Relaxed crystal structures

InSiTe (R-3m), relaxed in r2SCAN+rVV10:
{"group": "R-3m", "cell": {"a": 4.104, "c": 36.788}, "sites": [["In", "6c", 0, 0, 0.2464], ["Si", "6c", 0, 0, 0.1761], ["Te", "6c", 0, 0, 0.3799]]}
